Relaxed structures from a DFT study of amorphous Ru60W15N25; melt-quenched

They can include metastable forms, forms that only their symmetry keeps from distorting, and reference structures, such as a clean host or a free molecule. Many lattices were held, and may come from another functional. Learned potentials proposed many of the starting structures, and made any amorphous part.

A cell of the glass (35 N, 84 Ru and 21 W atoms), relaxed in PBEsol with its volume free:
140
Lattice="12.0301 0 0 0 12.0301 0 0 0 12.0301" pbc="T T T"
N 2.969 2.081 0.013
Ru 11.76 4.798 0.188
Ru 7.399 5.566 0.222
N 7.646 3.442 0.306
N 1.133 11.15 0.26
Ru 5.298 8.041 0.359
W 7.64 10.916 0.51
Ru 10.253 11.501 0.464
Ru 10.758 8.868 0.567
Ru 8.31 8.131 0.659
Ru 1.279 9.155 0.653
Ru 8.519 1.529 0.767
Ru 0.439 0.792 1.232
W 5.96 3.203 1.206
Ru 2.124 5.475 1.213
Ru 5.077 11.502 1.182
Ru 4.762 5.633 1.314
N 5.063 1.47 1.471
Ru 10.661 2.801 1.625
W 9.684 5.686 1.551
Ru 1.244 3.222 1.737
Ru 0.066 6.933 1.886
W 3.186 1.565 2.078
Ru 2.989 7.713 2.095
Ru 2.917 10.308 2.28
Ru 6.904 7.096 2.447
Ru 11.74 10.56 2.392
Ru 9.232 10.225 2.52
N 8.442 4.493 2.587
N 6.104 10.578 2.632
Ru 7.345 0.159 2.705
W 10.004 0.659 2.872
W 5.124 8.822 2.878
Ru 11.68 4.692 2.993
Ru 9.511 7.692 2.97
Ru 3.444 4.139 3.105
Ru 8.299 2.635 3.152
Ru 6.517 4.727 3.169
N 3.127 12.011 3.329
Ru 0.924 8.726 3.429
Ru 5.53 2.04 3.49
Ru 0.146 1.943 3.699
Ru 1.783 6.122 3.76
Ru 4.413 6.422 3.772
N 3.551 2.334 3.884
Ru 7.517 9.182 4.047
W 4.883 11.381 3.992
N 11.64 11.955 3.967
W 9.167 5.106 4.3
W 1.486 11.503 4.269
Ru 11.381 6.82 4.558
Ru 10.702 9.397 4.612
Ru 3.057 8.627 4.747
Ru 8.617 11.457 4.859
Ru 6.401 6.933 5.099
Ru 9.905 2.002 5.179
N 1.687 1.28 5.281
Ru 11.367 4.222 5.349
Ru 5.2 4.501 5.333
N 5.587 2.501 5.434
N 3.82 10.393 5.368
N 6.767 10.707 5.432
Ru 7.471 3.109 5.591
N 0.749 5.554 5.558
N 8.098 6.082 5.608
W 8.94 7.89 5.566
Ru 6.346 0.68 5.7
Ru 2.697 4.772 5.668
Ru 5.354 9.177 5.701
W 3.434 2.267 5.941
N 9.494 3.855 5.919
Ru 0.982 9.628 5.91
W 11.001 11.693 5.91
Ru 4.258 6.694 6.408
W 1.604 7.146 6.394
W 0.236 2.082 6.585
N 1.887 3.331 6.683
Ru 1.539 11.96 6.902
N 10.349 1.28 6.991
Ru 11.184 8.057 6.976
Ru 9.517 10.028 7.009
Ru 4.1 11.452 7.016
Ru 7.077 5.326 7.054
N 7.849 8.64 7.111
Ru 8.424 0.725 7.306
Ru 6.776 10.577 7.417
Ru 3.185 8.912 7.485
N 4.465 2.26 7.645
Ru 9.673 4.666 7.729
N 10.656 6.378 7.811
Ru 6.222 7.753 7.758
Ru 4.341 4.242 7.921
Ru 11.946 10.205 8.1
Ru 7.655 2.995 8.157
Ru 5.811 0.985 8.323
Ru 8.903 7.441 8.303
N 8.426 11.112 8.305
N 0.129 2.732 8.511
Ru 2.887 6.502 8.636
Ru 3.134 1.217 8.657
Ru 10.196 2.301 8.706
Ru 1.891 3.611 8.701
N 6.216 4.22 8.673
Ru 0.328 6.504 8.809
Ru 2.309 10.848 9.022
N 6.137 9.35 9.227
Ru 0.532 0.954 9.342
N 11.194 11.582 9.256
W 4.839 10.858 9.447
W 7.667 5.43 9.513
Ru 11.551 4.271 9.737
N 3.808 5.097 9.738
Ru 4.456 8.212 9.738
N 8.892 8.818 9.71
N 9.612 4.959 9.796
Ru 10.912 8.403 9.755
Ru 1.685 8.567 9.835
W 9.485 10.764 9.914
N 5.253 1.97 10
Ru 8.446 1.465 10.154
W 7.081 7.94 10.366
W 3.69 3.141 10.494
Ru 6.518 3.378 10.615
Ru 1.806 5.192 10.643
Ru 0.08 10.613 10.715
Ru 5.218 5.942 10.846
N 7.882 11.698 10.755
Ru 6.176 0.565 11.024
Ru 9.804 6.444 11.155
W 2.388 0.298 11.297
Ru 10.8 1.635 11.321
Ru 1.149 2.754 11.28
W 9.333 3.699 11.34
N 4.322 11.72 11.25
Ru 0.285 7.173 11.406
Ru 2.969 7.272 11.626
Ru 3.525 9.849 11.559
N 9.305 9.926 11.787
N 6.789 9.212 11.948
N 4.726 4.131 11.972

A cell of the glass (35 N, 84 Ru and 21 W atoms), relaxed in PBEsol with its volume free:
140
Lattice="12.0274 0 0 0 12.0274 0 0 0 12.0274" pbc="T T T"
N 11.478 4.862 0.043
Ru 11.527 6.827 0.023
Ru 11.42 1.768 0.178
Ru 5.186 4.898 0.319
Ru 8.305 6.077 0.322
Ru 9.829 3.764 0.367
Ru 7.955 8.663 0.51
Ru 3.595 11.734 0.478
Ru 3.38 9.103 0.565
Ru 5.711 1.254 0.84
Ru 3.35 2.867 0.799
Ru 2.102 6.597 0.819
Ru 7.364 3.491 0.945
Ru 5.865 10.465 0.87
N 10.322 0.262 1.138
W 0.868 3.965 1.119
Ru 0.779 8.733 1.205
N 9.918 6.73 1.305
Ru 5.205 7.658 1.537
Ru 8.957 10.876 1.547
Ru 1.459 0.866 1.588
Ru 8.941 1.625 1.781
N 7.176 7.378 1.796
Ru 11.542 10.922 1.85
N 0.19 2.264 2.02
N 2.64 4.252 2.001
Ru 2.04 10.633 2.314
N 7.138 10.903 2.328
W 10.144 8.45 2.366
W 6.719 5.51 2.46
Ru 3.965 5.624 2.519
Ru 5.288 3.155 2.603
Ru 9.44 5.417 2.735
Ru 3.748 0.942 2.769
N 0.093 4.7 2.837
Ru 0.1 6.654 2.772
W 10.678 3.174 2.867
Ru 4.357 9.734 2.872
Ru 2.506 7.74 3.012
W 6.92 9.051 2.989
W 6.622 0.596 3.286
Ru 7.821 3.306 3.517
N 4.883 11.546 3.566
Ru 2.945 3.355 3.758
N 8.894 9.179 3.849
Ru 0.393 0.023 3.854
N 11.35 7.998 4.03
Ru 10.051 10.911 4.043
Ru 4.785 7.568 4.197
Ru 9.657 1.437 4.413
N 6.216 6.093 4.383
N 8.324 11.957 4.459
N 6.839 1.99 4.69
Ru 0.456 4.47 4.735
Ru 2.578 9.646 4.764
Ru 4.838 2.014 4.916
W 5.049 4.54 4.903
Ru 2.795 5.863 4.897
Ru 10.644 6.311 4.955
Ru 2.318 1.222 5.121
Ru 0.924 7.639 5.129
N 6.233 8.833 5.051
N 11.079 0.334 5.231
Ru 9.853 3.867 5.185
N 1.411 11.132 5.233
W 7.888 5.549 5.289
W 7.719 10.253 5.309
W 5.094 10.787 5.393
Ru 11.896 2.158 5.593
N 8.883 7.123 5.577
W 9.994 8.758 5.579
N 3.91 0.344 5.95
W 7.395 3 6.266
W 2.36 3.469 6.278
N 3.841 9.651 6.407
Ru 0.228 9.943 6.424
Ru 8.019 0.471 6.526
Ru 6.031 7.347 6.492
Ru 3.272 7.788 6.547
N 8.477 9.225 6.913
N 6.576 11.014 6.938
W 2.561 11.127 6.936
Ru 1.333 5.887 6.99
Ru 4.257 5.606 7.127
Ru 10.886 0.1 7.153
Ru 5.464 0.703 7.156
Ru 9.665 2.34 7.302
Ru 4.847 3.187 7.533
Ru 9.618 5.012 7.456
Ru 11.228 7.419 7.452
Ru 11.894 3.653 7.674
W 8.441 7.301 7.681
Ru 1.238 1.391 7.828
Ru 6.765 5.085 7.756
N 3.03 2.32 7.888
N 11.543 5.533 7.94
Ru 10.142 9.752 7.992
W 6.746 9.407 8.18
Ru 1.454 8.601 8.259
Ru 7.327 2.186 8.664
Ru 4.907 7.579 8.707
N 2.147 10.458 8.723
Ru 9.057 0.222 8.904
Ru 2.165 3.744 8.939
W 0.236 11.015 8.925
Ru 3.492 0.671 9.033
N 5.879 0.957 9.08
Ru 2.747 6.357 9.117
N 8.253 10.446 9.193
N 3.112 8.348 9.331
Ru 11.241 1.482 9.427
N 5.331 10.167 9.378
W 9.605 3.585 9.537
Ru 4.915 5.035 9.519
Ru 0.389 6.007 9.634
Ru 9.715 6.418 9.728
Ru 11.355 8.377 9.85
Ru 7.032 6.634 9.882
Ru 8.583 8.694 10.041
Ru 5.017 2.437 10.105
W 3.53 10.177 10.227
Ru 7.168 4.139 10.433
Ru 12.01 3.741 10.51
N 11.646 10.185 10.643
Ru 5.532 11.804 10.568
N 3.181 2.897 10.805
Ru 5.968 8.876 10.79
N 2.665 11.968 10.759
W 1.606 1.655 10.857
N 8.944 4.965 10.9
Ru 1.728 8.136 10.864
Ru 8.668 1.673 11.098
Ru 2.666 4.828 11.134
Ru 7.94 11.05 11.117
Ru 4.204 6.967 11.215
W 10.466 11.706 11.226
N 7.055 0.692 11.634
N 5.901 3.175 11.726
Ru 1.144 10.976 11.686
Ru 10.336 9.276 12.018

A cell of the glass (35 N, 84 Ru and 21 W atoms), relaxed in PBEsol with its volume free:
140
Lattice="12.0273 0 0 0 12.0273 0 0 0 12.0273" pbc="T T T"
Ru 3.026 9.967 0.113
Ru 0.182 4.398 0.265
Ru 8.452 7.546 0.347
W 7.126 11.722 0.322
Ru 4.448 2.64 0.368
Ru 11.603 10.72 0.44
Ru 0.967 6.844 0.531
N 3.077 1.192 0.716
W 11.101 1.407 0.672
N 6.446 1.572 0.757
N 4.879 8.702 0.808
W 8.209 4.889 0.929
Ru 1.531 2.426 1.063
W 2.732 5.147 1.077
Ru 10.522 6.228 1.141
Ru 5.921 7.007 1.197
Ru 8.399 1.948 1.358
Ru 3.276 7.707 1.601
N 2.086 10.981 1.641
Ru 10.311 8.886 1.671
Ru 1.08 9.163 1.747
Ru 7.824 9.625 1.68
Ru 5.26 10.441 1.721
Ru 9.68 11.626 1.735
Ru 5.795 4.248 1.83
Ru 10.355 3.632 1.969
N 8.754 6.51 2.022
N 11.853 7.57 2.073
N 11.959 2.256 2.371
Ru 5.639 1.66 2.537
W 3.206 0.5 2.593
N 6.799 8.22 2.709
Ru 3.408 3.266 2.795
Ru 0.39 11.443 2.986
Ru 4.331 5.808 3.149
W 0.552 4.073 3.231
W 1.335 6.796 3.23
Ru 3.099 9.986 3.186
Ru 7.442 11.737 3.172
Ru 7.909 3.672 3.299
N 2.424 5.001 3.336
W 7.309 6.232 3.399
N 9.704 8.907 3.483
W 10.518 1.444 3.64
N 9.338 11.824 3.674
Ru 1.324 1.77 3.846
Ru 5.302 8.852 3.867
Ru 5.099 11.493 4.027
Ru 10.979 7.493 4.052
N 5.636 6.909 4.32
Ru 7.951 8.977 4.284
Ru 0.768 9.31 4.329
Ru 5.389 3.583 4.413
N 8.712 5.197 4.409
N 11.909 5.667 4.415
N 9.072 2.488 4.548
Ru 3.058 7.895 4.532
W 10.46 10.381 4.557
Ru 10.383 4.054 4.652
Ru 3.754 1.529 4.95
W 7.16 1.805 5.109
N 6.747 11.946 5.079
Ru 2.741 3.929 5.22
Ru 2.232 11.327 5.188
Ru 11.985 0.491 5.578
Ru 7.249 4.899 5.744
Ru 4.663 5.868 5.695
Ru 9.23 6.797 5.702
N 5.398 2.223 5.925
Ru 6.751 7.469 5.933
Ru 6.503 10.298 6.058
N 3.65 0.164 6.279
Ru 0.278 3.062 6.251
Ru 9.809 1.916 6.379
W 11.67 5.715 6.438
N 1.486 4.661 6.545
Ru 11.176 8.718 6.451
Ru 1.993 8.874 6.496
N 0.723 7.398 6.769
Ru 4.51 8.509 6.752
Ru 2.115 1.15 7.038
N 7.831 1.798 6.958
Ru 10.243 11.192 7.001
W 4.87 3.689 7.08
W 8.689 9.044 7.077
Ru 2.386 6.323 7.191
Ru 9.334 4.649 7.282
N 4.255 6.694 7.384
Ru 0.674 10.788 7.364
N 8.049 10.923 7.423
W 3.625 10.776 7.619
N 5.47 9.929 7.66
N 11.302 4.151 7.776
Ru 2.449 3.577 7.9
N 7.207 7.928 7.905
Ru 11.735 1.153 7.974
Ru 7.214 5.976 8.116
Ru 9.972 6.918 8.194
W 8.444 0.596 8.374
Ru 7.335 3.194 8.354
N 5.841 4.57 8.573
N 1.479 1.999 8.735
Ru 0.461 7.347 8.711
Ru 10.207 2.903 8.942
N 4.409 0.064 8.954
Ru 3.018 8.299 9.021
Ru 10.868 9.488 9.035
Ru 5.774 8.499 9.111
Ru 4.528 6.037 9.161
N 10.189 0.938 9.284
N 1.578 4.515 9.446
W 11.684 5.077 9.628
Ru 1.827 10.728 9.589
Ru 2.989 1.216 9.652
Ru 4.776 3.295 9.722
Ru 8.39 8.188 9.71
Ru 7.542 10.621 9.698
Ru 8.878 5.108 9.842
Ru 5.888 0.732 9.939
N 7.595 1.707 9.857
Ru 4.483 10.432 10.081
Ru 2.155 6.22 10.303
Ru 11.494 11.835 10.273
Ru 0.376 2.315 10.54
Ru 10.667 7.292 10.745
Ru 6.608 6.616 10.78
W 1.104 8.699 10.844
Ru 2.489 3.698 11.006
N 11.18 9.259 11.021
Ru 9.039 0.684 11.069
N 7.314 4.827 11.12
Ru 4.209 7.701 11.17
W 7.029 2.884 11.305
N 10.499 5.25 11.279
W 9.293 9.952 11.405
Ru 9.791 3.222 11.523
Ru 6.459 9.157 11.604
Ru 4.739 5.059 11.66
W 1.588 0.062 11.792
Ru 4.49 0.074 11.955
